Relaxed structures: Pm-3m Ca3PN(110) on I-42d CuInSe2(110)

3 cells of Ca3PN(110) on 2 of CuInSe2(110), with [1-11] along [1-10]; the film is strained by +0.9% and +0.6% in the plane and −0.3% along its normal. The learned potential PET-MAD placed the film on the substrate, for up to three pairs of terminations. DFT then relaxed up to 6 Å on each side of the interface, with the rest of the substrate held and the rest of the film rigid, and the same atoms of each slab alone.

The interface (63 Ca, 22 Cu, 22 In, 21 N, 21 P and 44 Se atoms), relaxed in r2SCAN+rVV10:
193
Lattice="4.7131 6.689 0 -9.4933 6.689 0 0 0 57.6" pbc="T T F"
Se -6.941 7.616 6.503
Se 0.162 7.616 6.503
Se -2.388 4.078 6.67
Se -4.778 10.767 6.67
In -9.012 6.515 7.374
In -1.908 6.515 7.374
Cu -6.826 9.763 7.391
Cu 0.277 9.763 7.391
Cu -6.184 6.815 8.612
Cu 0.919 6.815 8.612
Se -5.91 4.343 8.715
Se 1.193 4.343 8.715
In -1.187 3.265 8.817
In -3.577 9.954 8.817
Se -3.761 7.378 8.947
Se 3.342 7.378 8.947
Se -7.209 7.451 10.716
Se -0.106 7.451 10.716
In -4.744 3.377 10.839
In 2.359 3.377 10.839
Cu -2.399 6.683 10.823
Cu 4.705 6.683 10.823
Se -2.302 4.273 10.973
Se -4.692 10.962 10.973
Se -1.115 0.937 12.764
Se -3.506 7.626 12.764
Cu -1.195 3.345 12.887
In -5.942 6.689 12.887
In 1.161 6.689 12.887
Cu -3.585 10.034 12.887
Se 1.099 4.08 13.011
Se -1.291 10.769 13.011
Se -2.453 4.08 14.809
Se -4.843 10.769 14.809
In 0 0 14.933
Cu -4.747 3.344 14.933
Cu 2.357 3.344 14.933
In -2.39 6.689 14.933
Se -7.057 7.626 15.057
Se 0.046 7.626 15.057
Se -5.862 4.282 16.855
Se 1.241 4.282 16.855
In -1.195 3.345 16.979
Cu -5.942 6.689 16.979
Cu 1.161 6.689 16.979
In -3.585 10.034 16.979
Se -3.648 7.424 17.102
Se 3.455 7.424 17.102
Se -7.199 7.424 18.901
Se -0.096 7.424 18.901
Cu 0 0 19.024
In -4.747 3.344 19.024
In 2.357 3.344 19.024
Cu -2.39 6.689 19.024
Se -2.31 4.282 19.148
Se -4.701 10.971 19.148
Se -1.115 0.937 20.946
Se -3.506 7.626 20.946
Cu -1.195 3.345 21.07
In -5.942 6.689 21.07
In 1.161 6.689 21.07
Cu -3.585 10.034 21.07
Se 1.099 4.08 21.194
Se -1.291 10.769 21.194
Se -2.44 4.038 22.975
Se -4.89 10.808 22.952
In -0.006 0.024 23.142
In -2.39 6.641 23.077
Se -7.109 7.766 23.139
Cu 0.003 9.918 23.054
Cu 2.288 3.497 23.268
Se 0.053 7.543 23.278
Se -5.856 4.355 24.806
Cu -5.964 6.727 24.936
In -1.05 3.389 25.093
In -3.542 10.088 25.059
Se -3.653 7.482 25.228
Se 3.324 7.463 25.296
Se 1.376 4.235 25.395
Cu 0.974 6.623 25.362
Cu -1.564 6.668 26.124
Cu -4.526 13.153 26.626
Se -7.075 7.244 26.973
Se -2.107 4.583 27.138
In -4.759 4.063 27.24
Se 0.041 8.012 27.16
Se -4.807 10.833 27.226
In -7.235 9.663 27.819
Ca -2.596 7.605 28.785
Ca 2.259 7.42 28.929
Ca -2.605 11.808 28.907
Ca -0.509 3.71 29.504
N 1.924 3.154 29.876
N -2.597 9.633 30.12
N -2.483 2.711 30.186
Ca -0.118 9.45 30.237
Ca -5.008 9.793 30.244
P -4.984 6.392 30.527
P -0.371 6.445 30.581
P -5.005 12.79 30.583
Ca -7.666 7.943 31.507
Ca 1.929 4.81 31.633
Ca -2.666 4.753 31.709
Ca -2.627 8.051 31.926
Ca 2.599 8.14 32.015
Ca -2.461 11.274 31.951
N -7.347 6.342 33.488
N -2.621 6.326 33.525
N 2.15 6.32 33.518
Ca -0.228 6.392 33.496
Ca -4.997 6.462 33.502
Ca -4.981 12.781 33.523
P -4.871 9.658 33.601
P -0.277 9.687 33.594
P -0.183 3.028 33.668
Ca -2.602 4.657 35.143
Ca 2.134 4.657 35.143
Ca -7.348 8.002 35.143
Ca -2.613 8.002 35.143
Ca 2.123 8.002 35.143
Ca -2.624 11.346 35.143
N -2.596 2.985 36.799
Ca -0.228 2.985 36.799
P -4.975 6.329 36.799
P -0.239 6.329 36.799
N -7.354 9.674 36.799
Ca -4.986 9.674 36.799
N -2.618 9.674 36.799
Ca -0.251 9.674 36.799
P -4.997 13.018 36.799
Ca -2.602 4.657 38.455
Ca 2.134 4.657 38.455
Ca -7.348 8.002 38.455
Ca -2.613 8.002 38.455
Ca 2.123 8.002 38.455
Ca -2.624 11.346 38.455
P -0.228 2.985 40.111
N -7.343 6.329 40.111
Ca -4.975 6.329 40.111
N -2.607 6.329 40.111
Ca -0.239 6.329 40.111
N 2.128 6.329 40.111
P -4.986 9.674 40.111
P -0.251 9.674 40.111
Ca -4.997 13.018 40.111
Ca -2.602 4.657 41.767
Ca 2.134 4.657 41.767
Ca -7.348 8.002 41.767
Ca -2.613 8.002 41.767
Ca 2.123 8.002 41.767
Ca -2.624 11.346 41.767
N -2.596 2.985 43.423
Ca -0.228 2.985 43.423
P -4.975 6.329 43.423
P -0.239 6.329 43.423
N -7.354 9.674 43.423
Ca -4.986 9.674 43.423
N -2.618 9.674 43.423
Ca -0.251 9.674 43.423
P -4.997 13.018 43.423
Ca -2.602 4.657 45.079
Ca 2.134 4.657 45.079
Ca -7.348 8.002 45.079
Ca -2.613 8.002 45.079
Ca 2.123 8.002 45.079
Ca -2.624 11.346 45.079
P -0.23 3.042 46.655
Ca -4.975 6.283 46.719
Ca -0.24 6.283 46.719
N -7.344 6.352 46.726
N -2.608 6.352 46.726
N 2.127 6.352 46.726
P -4.988 9.731 46.655
P -0.253 9.731 46.655
Ca -4.997 12.972 46.719
Ca -7.347 8.303 48.094
Ca -2.612 8.303 48.094
Ca 2.124 8.303 48.094
Ca -2.603 4.924 48.638
Ca 2.133 4.924 48.638
Ca -2.625 11.613 48.638
P -4.982 6.472 49.796
P -0.247 6.472 49.796
P 4.489 6.472 49.796
N -2.596 2.845 50.05
Ca -0.231 3.201 50.05
N -7.354 9.534 50.05
N -2.618 9.534 50.05
Ca -4.989 9.89 50.05
Ca -0.253 9.89 50.05
Ca -7.354 7.581 51.127
Ca -2.618 7.581 51.127
Ca 2.117 7.581 51.127

The strained slab of Pm-3m Ca3PN(110) alone (63 Ca, 21 N and 21 P atoms), relaxed in r2SCAN+rVV10:
105
Lattice="4.7131 6.689 0 -9.4933 6.689 0 0 0 35.84" pbc="T T F"
Ca -7.356 7.57 6.897
Ca -2.621 7.571 6.897
Ca 2.121 7.568 6.899
N -2.594 2.849 7.955
Ca -0.232 3.237 7.96
N -7.362 9.54 7.954
N -2.622 9.537 7.959
Ca -4.994 9.894 7.991
Ca -0.251 9.884 7.997
P -4.982 6.489 8.195
P -0.246 6.483 8.187
P 4.49 6.485 8.201
Ca 2.127 4.949 9.387
Ca -2.61 4.95 9.385
Ca -2.626 11.64 9.377
Ca -7.375 8.326 9.922
Ca -2.624 8.328 9.926
Ca 2.151 8.328 9.924
P -0.227 3.079 11.344
Ca -4.98 6.303 11.298
Ca -0.241 6.309 11.295
N -7.348 6.375 11.279
N -2.611 6.378 11.278
N 2.128 6.377 11.279
P -4.992 9.76 11.342
P -0.247 9.759 11.337
Ca -4.999 12.972 11.307
Ca -2.603 4.673 12.955
Ca 2.132 4.673 12.955
Ca -7.35 8.017 12.955
Ca -2.615 8.017 12.955
Ca 2.121 8.017 12.955
Ca -2.626 11.362 12.955
N -2.598 3 14.611
Ca -0.23 3 14.611
P -4.977 6.345 14.611
P -0.241 6.345 14.611
N -7.356 9.689 14.611
Ca -4.988 9.689 14.611
N -2.62 9.689 14.611
Ca -0.252 9.689 14.611
P -4.999 13.034 14.611
Ca -2.603 4.673 16.267
Ca 2.132 4.673 16.267
Ca -7.35 8.017 16.267
Ca -2.615 8.017 16.267
Ca 2.121 8.017 16.267
Ca -2.626 11.362 16.267
P -0.23 3 17.923
N -7.344 6.345 17.923
Ca -4.977 6.345 17.923
N -2.609 6.345 17.923
Ca -0.241 6.345 17.923
N 2.127 6.345 17.923
P -4.988 9.689 17.923
P -0.252 9.689 17.923
Ca -4.999 13.034 17.923
Ca -2.603 4.673 19.579
Ca 2.132 4.673 19.579
Ca -7.35 8.017 19.579
Ca -2.615 8.017 19.579
Ca 2.121 8.017 19.579
Ca -2.626 11.362 19.579
N -2.598 3 21.235
Ca -0.23 3 21.235
P -4.977 6.345 21.235
P -0.241 6.345 21.235
N -7.356 9.689 21.235
Ca -4.988 9.689 21.235
N -2.62 9.689 21.235
Ca -0.252 9.689 21.235
P -4.999 13.034 21.235
Ca -2.603 4.673 22.891
Ca 2.132 4.673 22.891
Ca -7.35 8.017 22.891
Ca -2.615 8.017 22.891
Ca 2.121 8.017 22.891
Ca -2.626 11.362 22.891
P -0.232 3.058 24.467
Ca -4.977 6.299 24.531
Ca -0.241 6.299 24.531
N -7.346 6.368 24.539
N -2.61 6.368 24.539
N 2.125 6.368 24.539
P -4.99 9.747 24.467
P -0.254 9.747 24.467
Ca -4.999 12.988 24.531
Ca -7.349 8.319 25.907
Ca -2.613 8.319 25.907
Ca 2.122 8.319 25.907
Ca -2.605 4.94 26.451
Ca 2.131 4.94 26.451
Ca -2.627 11.629 26.451
P -4.984 6.488 27.609
P -0.249 6.488 27.609
P 4.487 6.488 27.609
N -2.597 2.86 27.863
Ca -0.233 3.216 27.862
N -7.355 9.549 27.863
N -2.62 9.549 27.863
Ca -4.99 9.905 27.862
Ca -0.255 9.905 27.862
Ca -7.355 7.597 28.939
Ca -2.62 7.597 28.939
Ca 2.116 7.597 28.939
